Relaxed surfaces of Hf10Ga7 (P-31m)

Miller indices refer to the conventional cell with roughly a = 8.2 Å, c = 5.7 Å. A slab's termination, or an adsorbate's site, needn't be the most stable one. Unless it was free, the lattice is the bulk crystal's, which may come from another functional.

A (10-11) slab (21 Ga and 30 Hf atoms), relaxed in r2SCAN:
51
Lattice="8.0898 0 0 4.0449 9.0772 0 0 0 28.0679" pbc="T T F"
Hf 11.145 8.825 7.84
Hf 4.158 5.336 8.136
Ga 5.612 7.909 8.229
Ga 8.628 3.793 8.35
Ga 3.188 2.73 8.528
Hf 6.01 2.748 8.696
Ga 9.655 6.597 8.781
Hf 8.161 8.987 8.756
Hf 7.013 5.815 9.575
Hf 0.967 1.355 9.685
Ga 6.48 0.646 10.397
Hf 3.92 7.183 10.36
Ga 4.876 4.47 10.707
Hf 10.108 4.532 10.707
Ga 6.445 8.38 11.013
Hf 3.988 1.735 11.103
Hf 9.041 7.573 11.524
Hf 7.094 3.222 11.78
Ga 1.564 2.426 12.399
Hf 0.057 0.014 12.579
Hf 5.995 6.261 12.749
Ga 3.072 6.426 12.948
Hf 4.014 3.697 13.294
Ga 5.663 1.324 13.431
Hf 9.097 4.861 13.896
Ga 8.09 7.34 14.034
Hf 3.038 0.742 14.172
Ga 6.472 4.278 14.637
Hf 8.121 1.905 14.774
Ga 5.017 8.253 15.12
Hf 10.185 8.419 15.319
Hf 3.988 5.588 15.489
Ga 2.481 3.176 15.669
Hf 5.041 2.38 16.287
Hf 7.138 7.107 16.544
Hf 8.146 3.868 16.965
Ga 9.734 6.3 17.055
Hf 2.027 1.07 17.361
Ga 7.259 1.132 17.36
Ga 5.654 4.956 17.671
Hf 4.17 7.497 17.708
Hf 3.078 4.248 18.383
Hf 9.167 8.865 18.493
Hf 8.018 5.693 19.311
Ga 6.525 8.083 19.287
Hf 6.125 2.854 19.372
Ga 8.947 2.872 19.54
Ga 3.506 1.809 19.718
Ga 10.568 6.771 19.838
Hf 7.977 0.266 19.932
Hf 5.035 5.854 20.228

A (0001) slab (14 Ga and 20 Hf atoms), relaxed in r2SCAN with the first 17 atoms held:
34
Lattice="8.0898 0 0 -4.0449 7.006 0 0 0 25.2091" pbc="T T F"
Ga 0 0 10.386
Hf 4.045 2.335 10.386
Hf 0 4.671 10.386
Ga 4.978 0 11.801
Ga 1.556 2.695 11.801
Ga -2.489 4.311 11.801
Hf 2.139 0 11.937
Hf -1.07 1.853 11.937
Hf 2.975 5.153 11.937
Hf 4.045 2.335 13.272
Hf 0 4.671 13.272
Hf 5.951 0 14.606
Hf 1.07 1.853 14.606
Hf -2.975 5.153 14.606
Ga 3.112 0 14.742
Ga -1.556 2.695 14.742
Ga 2.489 4.311 14.742
Hf 4.045 2.335 7.603
Hf 0 4.671 7.603
Ga 3.089 0 8.745
Ga -1.545 2.675 8.745
Ga 2.5 4.33 8.745
Hf 5.859 0 9.069
Hf 1.115 1.932 9.069
Hf -2.93 5.074 9.069
Ga 0 0 16.25
Hf 4.045 2.335 16.253
Hf 0 4.671 16.253
Hf 2.283 0 17.527
Ga 5.075 0 17.517
Hf -1.142 1.977 17.527
Ga 1.507 2.61 17.517
Ga -2.538 4.395 17.517
Hf 2.903 5.029 17.527

A (10-10) slab (14 Ga and 20 Hf atoms), relaxed in r2SCAN:
34
Lattice="5.7717 0 0 0 8.0898 0 0 0 27.3958" pbc="T T F"
Ga 1.303 2.495 7.5
Ga 4.468 5.595 7.5
Hf 0 0 7.846
Hf 2.886 0 8.139
Hf 4.129 2.881 8.184
Hf 1.643 5.209 8.184
Ga 0 4.045 9.915
Ga 4.46 0.968 10.238
Hf 1.59 1.925 10.238
Hf 4.182 6.165 10.238
Ga 1.312 7.122 10.238
Hf 4.342 3.046 12.011
Hf 1.43 5.044 12.011
Hf 2.886 0 12.475
Hf 0 0 12.607
Ga 1.492 2.463 12.933
Ga 4.28 5.627 12.933
Ga 4.28 1.582 14.463
Ga 1.492 6.508 14.463
Hf 0 4.045 14.789
Hf 2.886 4.045 14.921
Hf 1.43 0.999 15.385
Hf 4.342 7.091 15.385
Hf 4.182 2.12 17.158
Ga 1.312 3.077 17.158
Ga 4.46 5.013 17.158
Hf 1.59 5.97 17.158
Ga 0 0 17.481
Hf 1.643 1.164 19.212
Hf 4.129 6.925 19.212
Hf 2.886 4.045 19.257
Hf 0 4.045 19.549
Ga 4.468 1.55 19.896
Ga 1.303 6.54 19.896

A (2-1-12) slab (35 Ga and 50 Hf atoms), relaxed in r2SCAN:
85
Lattice="9.9377 0 0 0 14.0119 0 0 0 25.7069" pbc="T T F"
Ga 3.898 0 7.144
Ga 6.493 0 7.5
Hf 1.892 1.697 7.892
Ga 6.179 4.321 7.924
Ga 6.179 9.691 7.924
Hf 1.892 12.315 7.892
Hf 8.128 2.216 8.153
Hf 3.283 4.609 8.163
Hf 3.283 9.403 8.163
Hf 8.128 11.796 8.153
Ga 0.535 4.204 8.288
Ga 0.535 9.808 8.288
Hf 0.948 7.006 8.358
Hf 5.831 7.006 8.481
Ga 9.876 0 8.783
Hf 5.032 1.916 8.845
Hf 5.032 12.096 8.845
Hf 8.219 5.036 9.74
Ga 3.39 7.006 9.707
Hf 8.219 8.976 9.74
Hf 7.382 0 10.254
Ga 2.877 2.755 10.291
Ga 2.877 11.257 10.291
Hf 0.024 2.351 10.443
Hf 0.024 11.661 10.443
Hf 2.6 0 10.476
Hf 4.989 4.697 10.545
Hf 4.989 9.315 10.545
Ga 9.715 7.006 10.665
Ga 7.102 2.68 10.813
Ga 7.102 11.332 10.813
Hf 1.782 5.229 11.095
Hf 1.782 8.783 11.095
Ga 6.792 7.006 11.159
Ga 0.267 0 12.228
Hf 4.887 1.817 12.201
Hf 4.887 12.195 12.201
Hf 4.304 7.006 12.508
Ga 9.559 4.306 12.552
Ga 9.559 9.706 12.552
Ga 6.704 0 12.853
Hf 1.735 2.396 12.853
Hf 6.704 4.634 12.853
Hf 6.704 9.378 12.853
Hf 1.735 11.616 12.853
Ga 3.85 4.306 13.155
Hf 9.105 7.006 13.199
Ga 3.85 9.706 13.155
Ga 3.204 0 13.479
Hf 8.521 1.817 13.506
Hf 8.521 12.195 13.506
Ga 6.617 7.006 14.548
Hf 1.689 5.229 14.612
Hf 1.689 8.783 14.612
Ga 6.306 2.68 14.894
Ga 6.306 11.332 14.894
Ga 3.694 7.006 15.042
Hf 0.871 0 15.23
Hf 8.419 4.697 15.162
Hf 8.419 9.315 15.162
Hf 3.447 2.351 15.264
Hf 3.447 11.661 15.264
Ga 0.594 2.755 15.416
Ga 0.594 11.257 15.416
Hf 6.027 0 15.453
Hf 5.19 5.036 15.967
Ga 0.081 7.006 16
Hf 5.19 8.976 15.967
Ga 3.533 0 16.924
Hf 8.376 1.916 16.862
Hf 8.376 12.096 16.862
Hf 7.578 7.006 17.226
Hf 2.523 7.006 17.349
Ga 2.936 4.204 17.419
Ga 2.936 9.808 17.419
Hf 0.188 4.609 17.544
Hf 0.188 9.403 17.544
Hf 5.281 2.216 17.554
Hf 5.281 11.796 17.554
Hf 1.579 1.697 17.815
Ga 7.23 4.321 17.783
Ga 7.23 9.691 17.783
Hf 1.579 12.315 17.815
Ga 6.916 0 18.207
Ga 9.511 0 18.563

A (11-22) slab (35 Ga and 50 Hf atoms), relaxed in r2SCAN:
85
Lattice="9.9377 0 0 0 14.0119 0 0 0 25.6178" pbc="T T F"
Ga 7.991 4.563 7.724
Ga 9.681 7.006 7.706
Ga 7.991 9.449 7.724
Ga 8.316 0 7.775
Hf 3.585 1.817 7.946
Hf 3.585 12.195 7.946
Hf 9.886 2.338 8.096
Hf 9.886 11.674 8.096
Hf 4.896 4.691 8.22
Hf 4.896 9.321 8.22
Ga 2.139 4.246 8.285
Ga 2.139 9.766 8.285
Hf 6.826 2.226 8.547
Hf 7.126 7.006 8.477
Hf 6.826 11.786 8.547
Ga 1.575 0 8.572
Hf 2.507 7.006 8.661
Hf 0.023 5.199 9.852
Hf 0.023 8.813 9.852
Ga 6.673 0 10.053
Ga 4.972 7.006 10.058
Ga 4.712 2.689 10.334
Ga 4.712 11.323 10.334
Hf 1.762 2.268 10.378
Hf 1.762 11.744 10.378
Hf 4.026 0 10.505
Hf 9.326 0 10.548
Hf 6.682 4.699 10.524
Hf 6.682 9.313 10.524
Ga 8.861 2.74 10.739
Ga 8.861 11.272 10.739
Hf 3.291 5.065 10.98
Hf 3.291 8.947 10.98
Ga 8.265 7.006 11.143
Ga 1.832 0 12.227
Hf 6.78 1.722 12.263
Hf 6.78 12.29 12.263
Ga 1.206 4.191 12.491
Ga 1.206 9.821 12.491
Hf 0.799 7.006 12.583
Hf 3.412 2.342 12.809
Hf 8.38 4.664 12.809
Ga 3.412 7.006 12.809
Hf 8.38 9.348 12.809
Hf 3.412 11.67 12.809
Hf 6.024 7.006 13.035
Ga 5.617 4.191 13.127
Ga 5.617 9.821 13.127
Ga 4.991 0 13.391
Hf 0.043 1.722 13.355
Hf 0.043 12.29 13.355
Ga 8.496 7.006 14.475
Hf 3.532 5.065 14.638
Hf 3.532 8.947 14.638
Ga 7.9 2.74 14.879
Ga 7.9 11.272 14.879
Hf 2.797 0 15.112
Hf 7.435 0 15.069
Hf 0.141 4.699 15.094
Hf 0.141 9.313 15.094
Hf 5.061 2.268 15.24
Hf 5.061 11.744 15.24
Ga 2.111 2.689 15.283
Ga 2.111 11.323 15.283
Ga 0.15 0 15.565
Ga 1.851 7.006 15.559
Hf 6.8 5.199 15.766
Hf 6.8 8.813 15.766
Ga 5.249 0 17.045
Hf 4.316 7.006 16.957
Hf 9.934 2.226 17.07
Hf 9.634 7.006 17.141
Hf 9.934 11.786 17.07
Ga 4.684 4.246 17.333
Ga 4.684 9.766 17.333
Hf 1.927 4.691 17.398
Hf 1.927 9.321 17.398
Hf 6.875 2.338 17.521
Hf 6.875 11.674 17.521
Hf 3.238 1.817 17.672
Hf 3.238 12.195 17.672
Ga 8.445 0 17.843
Ga 8.769 4.563 17.893
Ga 7.079 7.006 17.911
Ga 8.769 9.449 17.893

A (10-12) slab (28 Ga and 40 Hf atoms), relaxed in r2SCAN with the first 25 atoms held:
68
Lattice="8.0898 0 0 0 15.1541 0 0 0 25.6227" pbc="T T F"
Hf 1.07 5.518 10.979
Hf 2.975 13.178 11.18
Hf 4.045 1.138 11.34
Hf 0 8.715 11.34
Hf 5.951 3.806 11.684
Ga 3.112 3.857 11.81
Ga 0.933 11.414 11.76
Hf 6.184 11.465 11.885
Hf 4.045 6.556 12.23
Hf 0 14.133 12.23
Hf 1.07 2.093 12.39
Hf 2.975 9.752 12.591
Ga 6.534 1.366 12.837
Ga 5.601 8.922 12.786
Ga 0 4.397 13.119
Ga 1.556 7.427 13.402
Ga 2.489 15.025 13.452
Hf 5.114 14.195 13.647
Hf 7.02 6.7 13.848
Hf 4.045 2.237 14.009
Hf 0 9.814 14.009
Ga 4.978 4.936 14.428
Hf 1.906 12.482 14.353
Ga 7.157 12.534 14.479
Hf 2.139 4.987 14.554
Ga 6.491 14.61 7.838
Ga 0.925 0.502 7.897
Ga 1.546 5.288 8.221
Ga 2.575 12.673 8.175
Hf 5.27 12.262 8.437
Hf 3.779 15.143 8.567
Hf 7.965 7.418 8.722
Hf 7.172 4.281 8.86
Ga 7.065 10.224 9.034
Ga 4.861 2.661 9.063
Hf 2.01 2.747 9.228
Hf 1.762 10.302 9.281
Hf 0.107 13.036 9.411
Hf 4.107 5.33 9.488
Hf 7.115 1.261 9.936
Ga 2.475 7.717 9.958
Hf 5.105 8.509 9.955
Ga 4.078 10.895 10.308
Ga 1.581 0.235 10.364
Ga 5.679 13.988 10.664
Ga 6.509 6.305 10.798
Hf 8.074 0.116 14.949
Hf 4.101 7.678 14.912
Hf 5.007 10.775 14.978
Hf 7.017 3.329 15.272
Ga 1.596 2.517 15.483
Ga 2.375 9.95 15.539
Ga 4.058 13.105 15.892
Ga 5.588 1.047 16.169
Ga 6.518 8.651 16.171
Hf 2.95 0.296 16.282
Hf 0.955 7.501 16.287
Hf 4.09 3.474 16.693
Hf 8.044 10.997 16.733
Hf 6.116 5.994 16.838
Hf 6.339 13.657 16.966
Ga 3.253 6.118 17.2
Ga 1.006 13.747 17.244
Hf 0.951 4.582 17.344
Hf 8.085 1.459 17.45
Hf 4.015 8.895 17.509
Hf 2.828 11.736 17.667
Ga 5.466 11.248 17.912

A (20-21) slab (28 Ga and 40 Hf atoms), relaxed in r2SCAN:
68
Lattice="8.0898 0 0 4.0449 13.5031 0 0 0 26.8342" pbc="T T F"
Ga 6.491 2.755 7.736
Ga 8.536 9.726 7.9
Hf 3.868 3.624 8.061
Hf 6.967 5.492 8.367
Hf 6.013 8.705 8.377
Ga 3.165 8.91 8.429
Hf 7.232 12.016 8.632
Ga 2.452 1.311 8.745
Hf 12.023 13.433 8.652
Ga 1.569 5.055 9.097
Hf 4.161 6.281 9.316
Hf 5.142 0.994 9.414
Ga 4.815 10.962 9.602
Hf 8.269 2.554 9.786
Hf 9.055 7.787 9.784
Hf 10.048 11.264 9.794
Ga 5.618 3.858 10.28
Ga 6.499 7.267 10.602
Hf 2.937 3.498 10.988
Hf 4.037 8.571 11.059
Hf 5.991 13.416 11.085
Hf 7.065 10.17 11.152
Ga 7.129 0.244 11.27
Hf 7.982 4.951 11.432
Ga 2.422 6.299 11.711
Ga 4.159 1.318 11.846
Ga 9.639 9.689 12.001
Hf 3.967 11.169 12.374
Ga 0.927 2.406 12.588
Hf 5.033 5.83 12.584
Hf 9.109 12.483 12.682
Hf 6.167 2.734 12.845
Hf 8.102 7.484 12.881
Ga 5.658 8.991 13.362
Ga 6.477 12.044 13.472
Hf 8.077 0.048 13.954
Hf 1.923 4.798 13.989
Ga 7.163 5.126 14.246
Hf 3.026 8.552 14.152
Hf 3.057 1.703 14.25
Hf 8.167 9.867 14.46
Ga 10.585 11.346 14.833
Ga 3.93 6.215 14.988
Ga 5.667 1.233 15.124
Hf 8.198 2.581 15.402
Ga 9.05 7.288 15.565
Hf 6.143 7.62 15.749
Hf 5.07 10.865 15.682
Hf 5.153 4.035 15.847
Hf 8.098 12.464 15.776
Ga 1.591 0.265 16.232
Ga 2.472 3.675 16.554
Hf 7.911 4.978 17.048
Hf 10.177 9.771 17.041
Hf 11.169 13.248 17.05
Ga 7.32 10.073 17.232
Hf 2.948 6.538 17.421
Hf 3.929 1.251 17.518
Ga 6.521 2.477 17.738
Ga 5.638 6.222 18.089
Hf 8.201 7.602 18.183
Hf 4.903 9.019 18.202
Ga 8.969 12.125 18.405
Hf 1.123 2.04 18.467
Hf 6.121 12.331 18.457
Hf 4.222 3.909 18.773
Ga 3.599 11.309 18.934
Ga 1.599 4.777 19.098
